Relaxed structures: Po2Bi2Se

In Po2Bi2Se, one Se atom in 7 was replaced by Cl, Br or I. All runs used one cell of 35 atoms, in which the atoms and the lattice relaxed.

Po2Bi2Se (R-3m), relaxed in r2SCAN+D3(BJ) (our DFT code):
{"group": "R-3m", "cell": {"a": 4.37, "c": 31.094}, "sites": [["Bi", "6c", 0, 0, 0.3915], ["Po", "6c", 0, 0, 0.2161], ["Se", "3a", 0, 0, 0]]}

Po2Bi2Se (R-3m), relaxed in rVV10 (our DFT code):
{"group": "R-3m", "cell": {"a": 4.47, "c": 30.815}, "sites": [["Bi", "6c", 0, 0, 0.3929], ["Po", "6c", 0, 0, 0.2136], ["Se", "3a", 0, 0, 0]]}

Po2Bi2Se (R-3m), relaxed in HSE06+D3(BJ) (VASP):
{"group": "R-3m", "cell": {"a": 4.302, "c": 29.677}, "sites": [["Bi", "6c", 0, 0, 0.393], ["Po", "6c", 0, 0, 0.2123], ["Se", "3a", 0, 0, 0]]}

Cl substituting for Se in Po2Bi2Se (R-3m), 1 in 7, relaxed in r2SCAN+D3(BJ) (our DFT code):
{"group": "R-3", "cell": {"a": 11.635, "c": 30.766}, "sites": [["Bi", "6c", 0, 0, 0.39], ["Bi", "18f", 0.0449, 0.809, 0.2755], ["Bi", "18f", 0.0492, 0.8049, 0.0605], ["Cl", "3a", 0, 0, 0], ["Po", "6c", 0, 0, 0.216], ["Po", "18f", 0.0477, 0.809, 0.8821], ["Po", "18f", 0.0484, 0.8108, 0.4508], ["Se", "18f", 0.0477, 0.8106, 0.6666]]}

Cl substituting for Se in Po2Bi2Se (R-3m), 1 in 7, relaxed in rVV10 (our DFT code):
{"group": "R-3", "cell": {"a": 11.895, "c": 30.646}, "sites": [["Bi", "6c", 0, 0, 0.3913], ["Bi", "18f", 0.0453, 0.2365, 0.2744], ["Bi", "18f", 0.0491, 0.2436, 0.0612], ["Cl", "3a", 0, 0, 0], ["Po", "6c", 0, 0, 0.2136], ["Po", "18f", 0.0476, 0.2376, 0.4533], ["Po", "18f", 0.0476, 0.2386, 0.8798], ["Se", "18f", 0.0481, 0.2378, 0.6667]]}

Cl substituting for Se in Po2Bi2Se (R-3m), 1 in 7, relaxed in HSE06+D3(BJ) (VASP):
{"group": "R-3", "cell": {"a": 11.428, "c": 29.565}, "sites": [["Bi", "6c", 0, 0, 0.3911], ["Bi", "18f", 0.0453, 0.8089, 0.2744], ["Bi", "18f", 0.049, 0.8055, 0.0616], ["Cl", "3a", 0, 0, 0], ["Po", "6c", 0, 0, 0.2126], ["Po", "18f", 0.0479, 0.809, 0.8786], ["Po", "18f", 0.0487, 0.8111, 0.4542], ["Se", "18f", 0.0478, 0.8098, 0.6667]]}

Br substituting for Se in Po2Bi2Se (R-3m), 1 in 7, relaxed in r2SCAN+D3(BJ) (our DFT code):
{"group": "R-3", "cell": {"a": 11.651, "c": 30.798}, "sites": [["Bi", "6c", 0, 0, 0.3898], ["Bi", "18f", 0.0444, 0.8087, 0.2757], ["Bi", "18f", 0.0498, 0.8022, 0.0619], ["Br", "3a", 0, 0, 0], ["Po", "6c", 0, 0, 0.2163], ["Po", "18f", 0.0478, 0.8085, 0.8818], ["Po", "18f", 0.0522, 0.8147, 0.4514], ["Se", "18f", 0.0481, 0.8105, 0.6666]]}

Br substituting for Se in Po2Bi2Se (R-3m), 1 in 7, relaxed in rVV10 (our DFT code):
{"group": "R-3", "cell": {"a": 11.894, "c": 30.688}, "sites": [["Bi", "6c", 0, 0, 0.3911], ["Bi", "18f", 0.0439, 0.2356, 0.2745], ["Bi", "18f", 0.0499, 0.2474, 0.0627], ["Br", "3a", 0, 0, 0], ["Po", "6c", 0, 0, 0.2138], ["Po", "18f", 0.0478, 0.2388, 0.8796], ["Po", "18f", 0.0521, 0.2377, 0.4536], ["Se", "18f", 0.048, 0.2379, 0.6667]]}

Br substituting for Se in Po2Bi2Se (R-3m), 1 in 7, relaxed in HSE06+D3(BJ) (VASP):
{"group": "R-3", "cell": {"a": 11.439, "c": 29.647}, "sites": [["Bi", "6c", 0, 0, 0.3909], ["Bi", "18f", 0.0443, 0.8084, 0.2746], ["Bi", "18f", 0.0497, 0.8026, 0.0628], ["Br", "3a", 0, 0, 0], ["Po", "6c", 0, 0, 0.213], ["Po", "18f", 0.0482, 0.8089, 0.8784], ["Po", "18f", 0.0529, 0.8153, 0.4546], ["Se", "18f", 0.0479, 0.8096, 0.6667]]}

I substituting for Se in Po2Bi2Se (R-3m), 1 in 7, relaxed in r2SCAN+D3(BJ) (our DFT code):
{"group": "R-3", "cell": {"a": 11.673, "c": 30.903}, "sites": [["Bi", "6c", 0, 0, 0.3897], ["Bi", "18f", 0.0436, 0.8084, 0.2761], ["Bi", "18f", 0.0507, 0.7984, 0.0639], ["I", "3a", 0, 0, 0], ["Po", "6c", 0, 0, 0.2168], ["Po", "18f", 0.0481, 0.8077, 0.8816], ["Po", "18f", 0.0579, 0.8207, 0.452], ["Se", "18f", 0.0482, 0.8102, 0.6666]]}

I substituting for Se in Po2Bi2Se (R-3m), 1 in 7, relaxed in rVV10 (our DFT code):
{"group": "R-3", "cell": {"a": 11.918, "c": 30.824}, "sites": [["Bi", "6c", 0, 0, 0.3909], ["Bi", "18f", 0.0433, 0.2351, 0.2748], ["Bi", "18f", 0.0508, 0.2521, 0.0646], ["I", "3a", 0, 0, 0], ["Po", "6c", 0, 0, 0.2144], ["Po", "18f", 0.0484, 0.24, 0.8795], ["Po", "18f", 0.0576, 0.2376, 0.4542], ["Se", "18f", 0.0482, 0.2385, 0.6667]]}

I substituting for Se in Po2Bi2Se (R-3m), 1 in 7, relaxed in HSE06+D3(BJ) (VASP):
{"group": "R-3", "cell": {"a": 11.462, "c": 29.758}, "sites": [["Bi", "6c", 0, 0, 0.3907], ["Bi", "18f", 0.0425, 0.2347, 0.2751], ["Bi", "18f", 0.0506, 0.252, 0.0648], ["I", "3a", 0, 0, 0], ["Po", "6c", 0, 0, 0.2133], ["Po", "18f", 0.0487, 0.2404, 0.8783], ["Po", "18f", 0.0587, 0.2373, 0.4551], ["Se", "18f", 0.0479, 0.2388, 0.6665]]}
